Relaxed point defects in Si30C28BN (P3)

Each is one defect in a periodic cell, named by the atoms that it adds and removes. Nearby atoms may have rearranged, and its site needn't be the most stable one. Unless it was free, the lattice is the bulk crystal's, which may come from another functional.

One Si vacancy (B3C84N3Si89, charge +2), loosely relaxed in r2SCAN:
179
Lattice="8.0059 4.6222 0 0 9.2444 0 0 0 25.2156" pbc="T T T"
Si 2.698 4.596 0.033
Si 7.967 4.613 0.031
Si 5.345 6.122 0.021
Si 5.336 9.278 0.025
Si 2.703 10.798 0.012
Si 7.972 10.803 0.022
B 8.004 7.707 1.831
B 5.336 3.083 1.891
C 2.691 4.629 1.898
N 5.325 6.161 1.895
B 2.665 7.703 1.882
C 0.006 9.228 1.898
C 5.33 9.255 1.895
N 2.678 10.788 1.893
N 7.999 10.805 1.895
Si 1.847 3.092 2.505
Si 1.781 6.147 2.549
Si 7.086 6.104 2.5
Si 7.084 9.309 2.507
Si 4.443 4.631 2.565
Si 4.457 7.724 2.551
Si 1.773 9.256 2.551
Si 4.451 10.774 2.562
Si 7.123 12.343 2.567
C 1.793 3.079 4.398
C 4.446 4.659 4.439
C 1.763 6.157 4.429
C 7.105 6.171 4.394
C 4.476 7.703 4.43
C 1.777 9.279 4.43
C 7.123 9.268 4.399
C 4.431 10.779 4.438
C 7.145 12.325 4.441
Si 0.002 3.088 5.029
Si 5.339 3.088 5.046
Si 2.67 7.71 5.035
Si 0.006 0.008 5.061
Si 2.668 1.542 5.079
Si 2.668 4.631 5.061
Si 0.007 6.168 5.079
Si 5.338 6.174 5.078
Si 5.338 9.247 5.062
C 2.667 1.548 6.95
C 0.001 3.085 6.918
C 5.338 3.085 6.932
C 2.667 4.621 6.939
C 8.004 4.631 6.938
C 5.344 6.167 6.948
C 2.67 7.707 6.924
C 5.344 9.248 6.94
C 8.005 10.784 6.95
Si 0.887 1.543 7.572
Si 3.561 3.082 7.574
Si 0.888 4.619 7.572
Si 6.226 4.619 7.573
Si 3.556 6.163 7.568
Si 0.891 7.705 7.568
Si 6.23 7.705 7.571
Si 3.558 9.242 7.569
Si 6.225 10.787 7.574
C 0.887 1.541 9.455
C 3.558 3.079 9.457
C 0.888 4.617 9.455
C 6.226 4.619 9.456
C 3.556 6.16 9.452
C 0.889 7.702 9.453
C 6.228 7.702 9.455
C 3.558 9.242 9.453
C 6.225 10.783 9.457
Si 1.778 3.076 10.089
Si 4.446 4.616 10.088
Si 1.776 6.157 10.086
Si 7.114 6.157 10.089
Si 4.446 7.698 10.086
Si 1.777 9.24 10.086
Si 7.114 9.24 10.089
Si 4.446 10.78 10.088
Si 7.114 12.32 10.088
C 1.777 3.074 11.983
C 4.445 4.616 11.981
C 1.777 6.155 11.981
C 7.114 6.155 11.982
C 4.445 7.696 11.981
C 1.777 9.237 11.981
C 7.114 9.238 11.983
C 4.445 10.778 11.982
C 7.115 12.319 11.982
Si 0.888 1.537 12.603
Si 3.557 3.078 12.604
Si 0.888 4.618 12.604
Si 6.226 4.618 12.604
Si 3.557 6.159 12.603
Si 0.888 7.7 12.603
Si 6.226 7.7 12.603
Si 3.557 9.241 12.603
Si 6.226 10.782 12.604
C 0.889 1.54 14.495
C 3.558 3.08 14.496
C 0.889 4.621 14.496
C 6.227 4.621 14.495
C 3.558 6.162 14.495
C 0.89 7.703 14.495
C 6.226 7.703 14.495
C 3.558 9.243 14.496
C 6.227 10.784 14.496
Si 0.001 0.002 15.12
Si 2.669 1.543 15.12
Si 0.001 3.084 15.12
Si 5.338 3.084 15.122
Si 2.67 4.624 15.121
Si 0.001 6.165 15.121
Si 5.339 6.165 15.12
Si 2.669 7.705 15.121
Si 5.338 9.246 15.121
C 0.002 0.008 17.023
C 2.671 1.548 17.023
C 0.003 3.089 17.022
C 5.34 3.089 17.024
C 2.671 4.63 17.024
C 0.003 6.171 17.024
C 5.34 6.17 17.022
C 2.671 7.711 17.025
C 5.34 9.252 17.024
Si 0.891 1.545 17.635
Si 3.559 3.085 17.638
Si 0.891 4.626 17.636
Si 6.228 4.626 17.638
Si 3.561 6.166 17.636
Si 0.89 7.708 17.636
Si 6.229 7.707 17.635
Si 3.56 9.248 17.636
Si 6.229 10.789 17.638
C 0.891 1.544 19.536
C 3.557 3.082 19.537
C 0.89 4.625 19.538
C 6.228 4.626 19.539
C 3.561 6.164 19.542
C 0.889 7.706 19.542
C 6.229 7.705 19.536
C 3.56 9.248 19.541
C 6.229 10.785 19.537
Si 1.777 3.081 20.156
Si 4.449 4.616 20.157
Si 1.779 6.161 20.155
Si 7.119 6.163 20.155
Si 4.451 7.705 20.154
Si 1.778 9.247 20.153
Si 7.116 9.241 20.156
Si 4.451 10.787 20.159
Si 7.112 12.325 20.157
C 1.774 3.079 22.069
C 4.447 4.608 22.063
C 1.78 6.159 22.069
C 7.117 6.156 22.069
C 4.44 7.698 22.072
C 1.779 9.23 22.073
C 7.115 9.234 22.069
C 4.451 10.783 22.064
C 7.108 12.32 22.063
Si 0.883 1.553 22.677
Si 3.552 3.074 22.68
Si 0.878 4.609 22.683
Si 6.225 4.623 22.68
Si 3.566 6.147 22.672
Si 0.873 7.697 22.674
Si 6.243 7.695 22.681
Si 3.563 9.254 22.68
Si 6.232 10.778 22.681
C 0.991 1.372 24.559
C 3.548 3.075 24.578
C 6.224 4.625 24.576
C 0.974 4.777 24.569
C 3.568 6.158 24.562
C 0.881 7.696 24.564
C 6.034 7.696 24.563
C 3.559 9.253 24.567
C 6.236 10.776 24.578
Si 2.67 7.707 25.191
Si 5.336 12.323 25.197

One Si vacancy (B3C84N3Si89, charge -2, atomic moments summing to 1 μB), loosely relaxed in r2SCAN:
179
Lattice="8.0059 4.6222 0 0 9.2444 0 0 0 25.2156" pbc="T T T"
Si 2.666 4.608 0.004
B 8.003 7.71 1.847
N 2.675 1.548 1.901
B 5.334 3.085 1.894
C 2.686 4.625 1.9
N 5.329 6.167 1.9
B 2.665 7.707 1.888
C 0.004 9.241 1.893
C 5.335 9.256 1.894
N 7.997 10.806 1.901
Si 1.79 3.091 2.483
Si 4.443 4.651 2.526
Si 1.773 6.143 2.519
Si 7.116 6.156 2.48
Si 4.471 7.722 2.517
Si 1.767 9.275 2.516
Si 7.106 9.26 2.483
Si 4.438 10.767 2.523
Si 7.135 12.349 2.526
C 1.811 3.081 4.415
C 4.445 4.662 4.434
C 1.76 6.157 4.429
C 7.098 6.158 4.412
C 4.478 7.705 4.428
C 1.776 9.284 4.428
C 7.112 9.286 4.415
C 4.429 10.78 4.431
C 7.146 12.328 4.434
Si 0.001 0.012 5.034
Si 0.002 3.09 4.976
Si 5.338 3.089 5.003
Si 2.67 4.626 5.035
Si 2.671 7.713 5
Si 5.342 9.253 5.034
Si 2.67 1.551 5.055
Si 5.342 6.171 5.055
Si 8.005 10.791 5.055
C 0.001 0.005 6.939
C 2.668 1.545 6.95
C 0.001 3.086 6.91
C 5.338 3.085 6.921
C 2.668 4.625 6.939
C 0.001 6.165 6.949
C 5.339 6.167 6.949
C 2.669 7.707 6.919
C 5.34 9.248 6.939
Si 0.886 1.544 7.548
Si 0.888 4.618 7.549
Si 3.556 6.165 7.549
Si 0.892 7.705 7.549
Si 6.231 7.704 7.548
Si 3.557 9.241 7.549
Si 3.56 3.082 7.551
Si 6.227 4.62 7.551
Si 6.225 10.786 7.55
C 0.886 1.538 9.45
C 6.228 7.7 9.45
C 3.558 3.078 9.452
C 0.888 4.616 9.45
C 6.226 4.617 9.451
C 3.556 6.16 9.451
C 0.89 7.7 9.451
C 3.557 9.238 9.451
C 6.225 10.782 9.452
Si 1.777 3.073 10.077
Si 4.446 4.615 10.077
Si 1.777 6.155 10.077
Si 7.115 6.156 10.078
Si 4.447 7.696 10.078
Si 1.777 9.238 10.078
Si 7.114 9.236 10.077
Si 4.445 10.777 10.077
Si 7.115 12.318 10.077
C 1.776 3.071 11.978
C 4.444 4.612 11.978
C 1.776 6.152 11.978
C 7.113 6.153 11.979
C 4.445 7.693 11.979
C 1.776 9.235 11.979
C 7.114 9.234 11.978
C 4.444 10.774 11.977
C 7.114 12.315 11.978
Si 0.888 1.535 12.605
Si 3.557 3.075 12.604
Si 0.888 4.615 12.605
Si 6.225 4.616 12.604
Si 3.557 6.156 12.605
Si 0.888 7.698 12.604
Si 6.226 7.698 12.605
Si 3.557 9.238 12.605
Si 6.225 10.779 12.605
C 0.89 1.537 14.493
C 3.558 3.078 14.492
C 0.889 4.618 14.493
C 6.227 4.618 14.492
C 3.558 6.159 14.493
C 0.89 7.7 14.493
C 6.227 7.7 14.493
C 3.558 9.24 14.494
C 6.227 10.781 14.493
Si 0.001 0 15.133
Si 2.67 1.541 15.134
Si 0.001 3.081 15.134
Si 2.669 4.621 15.134
Si 0.001 6.162 15.134
Si 5.339 6.163 15.133
Si 2.67 7.703 15.134
Si 5.339 9.244 15.134
Si 5.338 12.325 15.134
C 0.002 0.005 17.021
C 2.671 1.546 17.021
C 0.002 3.085 17.023
C 5.34 3.086 17.024
C 2.67 4.626 17.022
C 0.002 6.166 17.022
C 5.341 6.167 17.021
C 2.671 7.707 17.022
C 5.341 9.249 17.022
Si 0.891 1.541 17.664
Si 3.559 3.082 17.663
Si 0.89 4.622 17.664
Si 6.228 4.624 17.665
Si 3.56 6.162 17.66
Si 0.89 7.704 17.66
Si 6.228 7.704 17.664
Si 3.56 9.246 17.661
Si 6.229 10.785 17.663
C 0.891 1.538 19.538
C 3.556 3.08 19.54
C 0.889 4.621 19.54
C 6.228 4.624 19.541
C 3.56 6.159 19.533
C 0.886 7.701 19.532
C 6.226 7.701 19.538
C 3.56 9.247 19.532
C 6.229 10.782 19.54
Si 1.773 3.075 20.197
Si 4.447 4.617 20.188
Si 1.78 6.161 20.188
Si 7.12 6.164 20.202
Si 4.443 7.701 20.189
Si 1.779 9.236 20.189
Si 7.115 9.234 20.196
Si 4.448 10.781 20.188
Si 7.114 12.323 20.188
C 1.772 3.072 22.075
C 4.448 4.609 22.068
C 1.781 6.159 22.063
C 7.121 6.162 22.078
C 4.442 7.699 22.058
C 1.778 9.232 22.057
C 7.111 9.23 22.074
C 4.449 10.781 22.069
C 7.108 12.32 22.069
Si 3.545 3.075 22.708
Si 0.881 4.611 22.724
Si 6.232 4.636 22.712
Si 3.566 6.16 22.706
Si 0.885 7.702 22.706
Si 3.554 9.242 22.714
Si 6.233 10.772 22.709
Si 0.889 1.541 22.776
Si 6.231 7.695 22.771
C 0.954 1.457 24.583
C 3.544 3.07 24.586
C 6.231 4.637 24.588
C 0.967 4.768 24.558
C 3.572 6.139 24.587
C 0.86 7.696 24.586
C 6.116 7.711 24.583
C 3.571 9.273 24.59
C 6.231 10.773 24.587
Si 0.022 0.051 25.199
Si 2.626 1.535 25.168
Si 5.337 3.087 25.185
Si 5.369 6.201 25.176
Si 2.671 7.714 25.174
Si 5.35 9.212 25.2
Si 7.995 10.782 25.195

One Si vacancy (B3C84N3Si89, charge +1, atomic moments summing to 0.5 μB), relaxed in r2SCAN:
179
Lattice="8.0059 4.6222 0 0 9.2444 0 0 0 25.2156" pbc="T T T"
Si 2.693 4.601 0.016
Si 7.985 4.615 0.01
Si 5.341 6.14 0
Si 5.331 9.267 0.005
Si 7.977 10.8 0.003
B 0.005 3.095 1.944
B 5.339 3.088 1.889
C 2.692 4.631 1.89
N 5.331 6.159 1.89
B 2.668 7.708 1.876
C 0.002 9.232 1.888
C 5.325 9.262 1.887
N 2.684 10.787 1.888
N 7.998 10.804 1.89
Si 1.864 3.09 2.506
Si 7.085 6.102 2.501
Si 1.783 6.151 2.54
Si 4.463 7.724 2.539
Si 1.769 9.261 2.54
Si 7.072 9.321 2.508
Si 4.441 4.638 2.556
Si 4.451 10.779 2.553
Si 7.13 12.344 2.553
C 1.799 3.083 4.403
C 4.448 4.662 4.435
C 1.762 6.156 4.425
C 7.104 6.167 4.399
C 4.477 7.706 4.424
C 1.779 9.283 4.424
C 7.12 9.275 4.403
C 4.43 10.78 4.434
C 7.147 12.327 4.433
Si 0.003 3.089 5.018
Si 5.34 3.089 5.039
Si 2.671 7.711 5.027
Si 0.009 0.007 5.058
Si 2.669 1.545 5.077
Si 2.671 4.634 5.06
Si 0.007 6.172 5.077
Si 5.337 6.177 5.076
Si 5.337 9.249 5.06
C 0 0.009 6.938
C 2.668 1.549 6.949
C 0.002 3.087 6.91
C 5.339 3.087 6.929
C 2.669 4.625 6.939
C 0.001 6.165 6.948
C 5.343 6.169 6.948
C 2.67 7.709 6.919
C 5.342 9.249 6.939
Si 0.887 1.546 7.569
Si 3.561 3.084 7.572
Si 0.889 4.619 7.568
Si 6.228 4.622 7.572
Si 3.557 6.167 7.569
Si 0.893 7.707 7.569
Si 6.233 7.707 7.569
Si 3.558 9.243 7.569
Si 6.226 10.788 7.572
C 0.887 1.541 9.452
C 3.559 3.08 9.455
C 0.889 4.618 9.452
C 6.226 4.619 9.455
C 3.557 6.161 9.453
C 0.89 7.702 9.453
C 6.229 7.702 9.452
C 3.557 9.241 9.453
C 6.225 10.784 9.455
Si 1.778 3.076 10.089
Si 4.446 4.617 10.09
Si 1.777 6.157 10.088
Si 7.115 6.158 10.089
Si 4.448 7.699 10.088
Si 1.777 9.241 10.088
Si 7.115 9.24 10.089
Si 4.446 10.78 10.09
Si 7.115 12.321 10.09
C 1.776 3.073 11.981
C 4.445 4.614 11.983
C 1.776 6.154 11.981
C 7.113 6.154 11.981
C 4.445 7.695 11.981
C 1.776 9.236 11.981
C 7.113 9.236 11.981
C 4.445 10.776 11.982
C 7.114 12.317 11.983
Si 0.888 1.536 12.606
Si 3.556 3.076 12.608
Si 0.888 4.617 12.606
Si 6.225 4.617 12.607
Si 3.556 6.158 12.607
Si 0.888 7.699 12.607
Si 6.225 7.699 12.606
Si 3.556 9.239 12.606
Si 6.225 10.78 12.607
C 0.889 1.539 14.496
C 3.558 3.08 14.498
C 0.889 4.62 14.496
C 6.226 4.62 14.497
C 3.557 6.161 14.497
C 0.889 7.702 14.497
C 6.226 7.702 14.496
C 3.558 9.243 14.496
C 6.226 10.784 14.497
Si 0.001 0.001 15.125
Si 2.669 1.542 15.125
Si 0 3.083 15.125
Si 5.338 3.083 15.127
Si 2.669 4.623 15.126
Si 0 6.164 15.125
Si 5.338 6.164 15.125
Si 2.669 7.705 15.126
Si 5.338 9.245 15.125
C 0.002 0.005 17.025
C 2.67 1.546 17.024
C 0.002 3.087 17.024
C 5.339 3.087 17.027
C 2.671 4.628 17.025
C 0.002 6.168 17.024
C 5.339 6.168 17.024
C 2.671 7.709 17.025
C 5.339 9.25 17.024
Si 0.891 1.543 17.642
Si 3.558 3.083 17.643
Si 0.89 4.624 17.641
Si 6.228 4.625 17.643
Si 3.559 6.165 17.642
Si 0.89 7.705 17.642
Si 6.227 7.705 17.642
Si 3.559 9.247 17.641
Si 6.228 10.786 17.643
C 0.89 1.539 19.539
C 3.558 3.08 19.539
C 0.889 4.621 19.538
C 6.227 4.622 19.54
C 3.559 6.16 19.539
C 0.887 7.702 19.538
C 6.226 7.703 19.538
C 3.559 9.245 19.537
C 6.227 10.783 19.539
Si 1.776 3.078 20.16
Si 4.447 4.616 20.164
Si 1.778 6.158 20.159
Si 7.116 6.161 20.161
Si 4.445 7.701 20.16
Si 1.779 9.238 20.158
Si 7.115 9.238 20.16
Si 4.448 10.783 20.163
Si 7.113 12.322 20.163
C 1.771 3.073 22.069
C 4.446 4.61 22.067
C 1.777 6.154 22.067
C 7.118 6.159 22.07
C 4.441 7.697 22.065
C 1.778 9.231 22.063
C 7.114 9.231 22.07
C 4.448 10.779 22.067
C 7.11 12.319 22.066
Si 0.888 1.54 22.682
Si 3.55 3.074 22.68
Si 0.88 4.607 22.682
Si 6.227 4.626 22.682
Si 3.562 6.152 22.677
Si 0.88 7.696 22.677
Si 6.231 7.696 22.684
Si 3.558 9.246 22.682
Si 6.231 10.776 22.681
C 0.992 1.381 24.555
C 3.548 3.073 24.579
C 6.228 4.633 24.58
C 0.967 4.765 24.569
C 3.569 6.15 24.571
C 0.873 7.694 24.571
C 6.044 7.702 24.558
C 3.564 9.263 24.574
C 6.234 10.776 24.579
Si 5.339 3.083 25.19
Si 2.671 7.71 25.178
Si 2.693 10.789 25.205

One Si vacancy (B3C84N3Si89, charge -1, atomic moments summing to 0.6 μB), loosely relaxed in r2SCAN:
179
Lattice="8.0059 4.6222 0 0 9.2444 0 0 0 25.2156" pbc="T T T"
Si 2.68 4.612 -0.001
B 7.994 7.677 1.741
B 5.333 3.08 1.889
C 2.684 4.62 1.891
N 5.32 6.159 1.899
B 2.663 7.699 1.88
C 0.006 9.222 1.893
C 5.324 9.253 1.889
N 2.682 10.778 1.897
N 7.998 10.798 1.891
Si 7.094 9.266 2.449
Si 1.808 3.077 2.454
Si 4.439 4.638 2.531
Si 1.773 6.139 2.518
Si 7.098 6.119 2.469
Si 4.463 7.717 2.521
Si 1.77 9.26 2.521
Si 4.442 10.767 2.53
Si 7.129 12.336 2.532
C 1.79 3.074 4.385
C 4.443 4.654 4.43
C 1.76 6.152 4.42
C 7.102 6.16 4.392
C 4.475 7.698 4.423
C 1.776 9.275 4.423
C 7.122 9.259 4.381
C 4.429 10.775 4.429
C 7.144 12.318 4.431
Si 0.002 0.003 5.034
Si 0 3.08 4.996
Si 5.337 3.083 5.013
Si 2.664 4.621 5.031
Si 0.002 6.157 5.048
Si 2.669 7.706 5.006
Si 5.341 9.243 5.029
Si 2.665 1.542 5.05
Si 5.339 6.167 5.053
C 2.666 1.545 6.94
C 0 3.081 6.911
C 5.338 3.082 6.923
C 2.666 4.617 6.93
C 8.004 4.625 6.932
C 5.342 6.163 6.942
C 2.669 7.703 6.916
C 5.344 9.244 6.93
C 8.004 10.779 6.939
Si 3.556 6.159 7.549
Si 0.889 7.7 7.549
Si 3.558 9.24 7.548
Si 0.886 1.54 7.554
Si 3.56 3.079 7.556
Si 0.887 4.614 7.554
Si 6.226 4.616 7.556
Si 6.23 7.701 7.554
Si 6.224 10.783 7.555
C 0.886 1.538 9.45
C 0.887 4.614 9.45
C 3.556 6.158 9.447
C 0.888 7.698 9.446
C 6.228 7.699 9.45
C 3.557 9.238 9.446
C 3.557 3.077 9.451
C 6.226 4.616 9.451
C 6.224 10.78 9.451
Si 1.777 3.073 10.082
Si 4.445 4.614 10.081
Si 1.776 6.154 10.079
Si 7.114 6.155 10.082
Si 4.446 7.695 10.078
Si 1.776 9.236 10.078
Si 7.114 9.237 10.082
Si 4.445 10.777 10.08
Si 7.114 12.318 10.081
C 1.776 3.072 11.98
C 4.444 4.613 11.979
C 1.776 6.153 11.978
C 7.113 6.153 11.98
C 4.445 7.694 11.978
C 1.776 9.235 11.977
C 7.113 9.235 11.98
C 4.444 10.775 11.979
C 7.114 12.316 11.979
Si 0.888 1.535 12.607
Si 3.557 3.076 12.607
Si 0.888 4.617 12.608
Si 6.225 4.616 12.607
Si 3.556 6.157 12.607
Si 0.888 7.698 12.607
Si 6.225 7.698 12.607
Si 3.556 9.239 12.607
Si 6.225 10.78 12.607
C 0.889 1.539 14.496
C 3.558 3.081 14.496
C 0.889 4.621 14.497
C 6.227 4.621 14.496
C 3.558 6.162 14.496
C 0.89 7.703 14.496
C 6.226 7.703 14.496
C 3.558 9.243 14.496
C 6.227 10.784 14.497
Si 0.001 0.003 15.135
Si 2.67 1.543 15.135
Si 0.001 3.084 15.135
Si 5.338 3.084 15.136
Si 2.67 4.625 15.135
Si 0.001 6.166 15.135
Si 5.339 6.166 15.135
Si 2.67 7.706 15.135
Si 5.338 9.247 15.135
C 0.002 0.009 17.027
C 2.671 1.549 17.027
C 0.003 3.089 17.028
C 5.34 3.09 17.03
C 2.671 4.63 17.028
C 0.003 6.17 17.027
C 5.341 6.171 17.027
C 2.671 7.712 17.027
C 5.34 9.252 17.028
Si 0.891 1.545 17.664
Si 3.558 3.086 17.662
Si 0.89 4.626 17.663
Si 6.229 4.628 17.664
Si 3.561 6.167 17.661
Si 0.891 7.709 17.661
Si 6.229 7.708 17.664
Si 3.559 9.249 17.662
Si 6.229 10.788 17.662
C 0.891 1.544 19.546
C 3.556 3.084 19.544
C 0.89 4.626 19.546
C 6.23 4.63 19.547
C 3.561 6.166 19.542
C 0.889 7.707 19.541
C 6.228 7.706 19.546
C 3.56 9.25 19.543
C 6.23 10.786 19.544
Si 1.774 3.08 20.195
Si 4.449 4.621 20.184
Si 1.781 6.164 20.184
Si 7.122 6.17 20.203
Si 4.449 7.706 20.191
Si 1.778 9.246 20.191
Si 7.116 9.239 20.194
Si 4.449 10.786 20.183
Si 7.115 12.328 20.184
C 1.773 3.079 22.083
C 4.451 4.613 22.07
C 1.783 6.166 22.069
C 7.124 6.17 22.093
C 4.451 7.704 22.075
C 1.776 9.245 22.075
C 7.114 9.235 22.082
C 4.451 10.786 22.069
C 7.109 12.326 22.07
Si 3.55 3.079 22.701
Si 0.884 4.62 22.718
Si 6.233 4.638 22.708
Si 3.569 6.161 22.699
Si 0.883 7.708 22.699
Si 3.558 9.251 22.705
Si 6.233 10.78 22.701
Si 0.889 1.556 22.784
Si 6.241 7.704 22.775
C 0.955 1.471 24.633
C 3.547 3.071 24.583
C 6.234 4.642 24.59
C 0.97 4.778 24.567
C 3.574 6.146 24.58
C 0.865 7.702 24.579
C 6.123 7.719 24.624
C 3.568 9.27 24.581
C 6.231 10.778 24.583
Si 0.019 0.035 25.21
Si 2.651 1.534 25.177
Si 5.339 3.09 25.184
Si 5.358 6.191 25.187
Si 2.671 7.714 25.172
Si 5.339 9.232 25.205
Si 7.991 10.798 25.189

One Si vacancy (B3C84N3Si89, charge -3, atomic moments summing to 0.6 μB), loosely relaxed in r2SCAN:
179
Lattice="8.0059 4.6222 0 0 9.2444 0 0 0 25.2156" pbc="T T T"
C 0.006 0.008 1.897
N 2.666 1.557 1.91
B 5.334 3.089 1.888
C 2.675 4.63 1.893
N 5.335 6.178 1.903
B 2.666 7.71 1.891
B 8 7.717 1.901
C 5.35 9.253 1.904
N 7.999 10.794 1.918
Si 1.797 3.103 2.531
Si 4.439 4.652 2.527
Si 1.772 6.15 2.529
Si 7.113 6.151 2.53
Si 4.466 7.728 2.531
Si 1.77 9.275 2.527
Si 7.107 9.275 2.543
Si 4.442 10.772 2.529
Si 7.136 12.347 2.53
C 1.811 3.089 4.438
C 4.443 4.669 4.435
C 1.759 6.161 4.437
C 7.097 6.162 4.437
C 4.479 7.711 4.438
C 1.774 9.291 4.435
C 7.111 9.291 4.446
C 4.429 10.784 4.437
C 7.147 12.333 4.438
Si 0.001 3.095 5.018
Si 5.338 3.095 5.016
Si 2.67 7.717 5.015
Si 0.001 0.013 5.055
Si 2.67 1.554 5.073
Si 2.67 4.636 5.056
Si 0.001 6.176 5.077
Si 5.339 6.176 5.074
Si 5.338 9.258 5.059
C 0 0.009 6.946
C 0.001 3.09 6.927
C 5.338 3.091 6.925
C 2.67 4.631 6.947
C 2.67 7.712 6.924
C 5.337 9.253 6.949
C 2.669 1.55 6.956
C 0.001 6.173 6.958
C 5.337 6.172 6.956
Si 0.887 1.547 7.565
Si 3.561 3.087 7.567
Si 0.889 4.624 7.567
Si 6.226 4.624 7.566
Si 3.556 6.169 7.567
Si 0.893 7.71 7.566
Si 6.23 7.709 7.566
Si 3.557 9.246 7.566
Si 6.224 10.792 7.567
C 0.888 1.541 9.451
C 3.56 3.081 9.453
C 0.89 4.619 9.453
C 6.226 4.619 9.453
C 3.557 6.163 9.453
C 0.891 7.703 9.451
C 6.229 7.703 9.453
C 3.558 9.242 9.451
C 6.225 10.786 9.453
Si 1.779 3.076 10.089
Si 4.447 4.617 10.09
Si 1.779 6.159 10.089
Si 7.117 6.157 10.088
Si 4.447 7.699 10.088
Si 1.778 9.24 10.088
Si 7.116 9.24 10.088
Si 4.446 10.78 10.089
Si 7.117 12.321 10.089
C 1.78 3.07 11.974
C 4.448 4.612 11.977
C 1.779 6.153 11.974
C 7.116 6.151 11.973
C 4.447 7.693 11.973
C 1.779 9.234 11.973
C 7.116 9.234 11.974
C 4.447 10.774 11.974
C 7.117 12.316 11.974
Si 0.891 1.533 12.616
Si 3.559 3.074 12.617
Si 0.892 4.616 12.613
Si 6.229 4.615 12.617
Si 3.559 6.157 12.617
Si 0.892 7.698 12.615
Si 6.227 7.695 12.611
Si 3.558 9.238 12.616
Si 6.228 10.78 12.613
C 0.891 1.539 14.485
C 3.561 3.079 14.489
C 0.895 4.62 14.48
C 6.228 4.619 14.49
C 3.561 6.159 14.49
C 0.892 7.702 14.486
C 6.227 7.697 14.477
C 3.561 9.242 14.486
C 6.229 10.786 14.479
Si 0.005 0.003 15.146
Si 0 3.086 15.137
Si 2.671 4.622 15.144
Si 0.002 6.161 15.136
Si 5.341 6.165 15.144
Si 2.673 7.706 15.145
Si 5.346 9.244 15.135
Si 2.67 10.784 15.149
Si 5.341 12.325 15.143
C 0.002 0.009 17.015
C 2.672 1.545 17.015
C 0 3.093 16.993
C 5.342 3.086 17.021
C 2.673 4.627 17.022
C 0.002 6.165 17.002
C 5.342 6.169 17.022
C 2.677 7.709 17.015
C 5.348 9.249 16.993
Si 0.896 1.541 17.706
Si 3.555 3.072 17.664
Si 0.884 4.619 17.662
Si 6.236 4.624 17.665
Si 3.559 6.17 17.664
Si 0.899 7.717 17.665
Si 6.235 7.715 17.668
Si 3.557 9.248 17.701
Si 6.23 10.777 17.66
C 0.822 1.643 19.486
C 3.558 3.079 19.537
C 0.9 4.627 19.542
C 6.226 4.628 19.539
C 3.566 6.161 19.538
C 0.805 7.553 19.474
C 6.219 7.69 19.546
C 3.685 9.235 19.486
C 6.229 10.793 19.541
Si 1.757 3.024 20.15
Si 7.168 6.163 20.149
Si 4.446 4.613 20.16
Si 1.789 6.178 20.172
Si 4.424 7.739 20.151
Si 7.113 9.231 20.151
Si 4.411 10.743 20.153
Si 7.128 12.341 20.173
C 1.77 3.071 22.062
C 4.446 4.61 22.064
C 1.78 6.156 22.071
C 7.119 6.16 22.064
C 4.443 7.698 22.064
C 7.114 9.231 22.061
C 4.446 10.777 22.062
C 7.109 12.319 22.071
C 1.773 9.219 22.219
Si 0.918 1.482 22.643
Si 3.505 9.243 22.644
Si 3.543 3.066 22.655
Si 0.894 4.62 22.662
Si 6.236 4.631 22.662
Si 3.562 6.164 22.662
Si 0.905 7.737 22.657
Si 6.215 7.691 22.661
Si 6.225 10.777 22.66
C 0.889 1.55 24.594
C 3.539 3.078 24.572
C 0.89 4.636 24.578
C 6.231 4.638 24.577
C 3.568 6.154 24.577
C 0.86 7.682 24.6
C 6.211 7.703 24.58
C 3.582 9.261 24.593
C 6.238 10.771 24.577
Si 0.01 0.006 25.191
Si 5.336 3.084 25.17
Si 2.667 4.626 25.191
Si 5.338 6.169 25.162
Si 2.663 7.719 25.169
Si 8.005 7.707 25.184
Si 5.337 9.249 25.202
Si 2.664 10.781 25.157
Si 8.003 10.787 25.172
